Relaxed structures: Fm-3m SrTe(100) on I41/amd TiO2(112)

5 cells of SrTe(100) on 4 of TiO2(112), with [031] along [1-10]; the film is strained by +3.4% and +1.4% in the plane and −0.5% along its normal. The learned potential PET-MAD placed the film on the substrate, for up to three pairs of terminations. DFT then relaxed up to 6 Å on each side of the interface, with the rest of the substrate held and the rest of the film rigid, and the same atoms of each slab alone.

The strained slab of Fm-3m SrTe(100) alone (30 Sr and 30 Te atoms), relaxed in r2SCAN+rVV10:
60
Lattice="10.7065 0 0 0 10.9188 0 0 0 30.24" pbc="T T F"
Te 1.152 2.11 6.813
Te 5.435 4.294 6.813
Te 9.717 6.478 6.813
Te 3.294 8.662 6.813
Te 7.576 10.845 6.813
Sr 4.365 1.017 6.936
Sr 8.648 3.201 6.936
Sr 2.224 5.385 6.936
Sr 6.507 7.568 6.936
Sr 0.083 9.752 6.936
Sr 1.15 2.111 10.13
Sr 5.433 4.295 10.13
Sr 9.715 6.479 10.13
Sr 3.292 8.662 10.13
Sr 7.574 10.846 10.13
Te 4.361 1.019 10.171
Te 8.643 3.203 10.171
Te 2.219 5.387 10.171
Te 6.502 7.571 10.171
Te 0.078 9.754 10.171
Sr 4.358 1.021 13.458
Te 1.146 2.112 13.458
Sr 8.641 3.204 13.458
Te 5.429 4.296 13.458
Sr 2.217 5.388 13.458
Te 9.711 6.48 13.458
Sr 6.5 7.572 13.458
Te 3.288 8.664 13.458
Sr 0.076 9.756 13.458
Te 7.57 10.848 13.458
Te 4.358 1.021 16.78
Sr 1.146 2.112 16.78
Te 8.641 3.204 16.78
Sr 5.429 4.296 16.78
Te 2.217 5.388 16.78
Sr 9.711 6.48 16.78
Te 6.5 7.572 16.78
Sr 3.288 8.664 16.78
Te 0.076 9.756 16.78
Sr 7.57 10.848 16.78
Sr 4.368 1.024 20.109
Te 1.15 2.111 20.068
Sr 8.651 3.207 20.109
Te 5.433 4.295 20.068
Sr 2.227 5.391 20.109
Te 9.716 6.479 20.068
Sr 6.509 7.575 20.109
Te 3.292 8.662 20.068
Sr 0.086 9.759 20.109
Te 7.574 10.846 20.068
Sr 1.154 2.11 23.303
Sr 5.436 4.294 23.303
Sr 9.719 6.478 23.303
Sr 3.295 8.662 23.303
Sr 7.578 10.845 23.303
Te 4.364 1.018 23.427
Te 8.647 3.202 23.427
Te 2.223 5.386 23.427
Te 6.505 7.57 23.427
Te 0.082 9.754 23.427
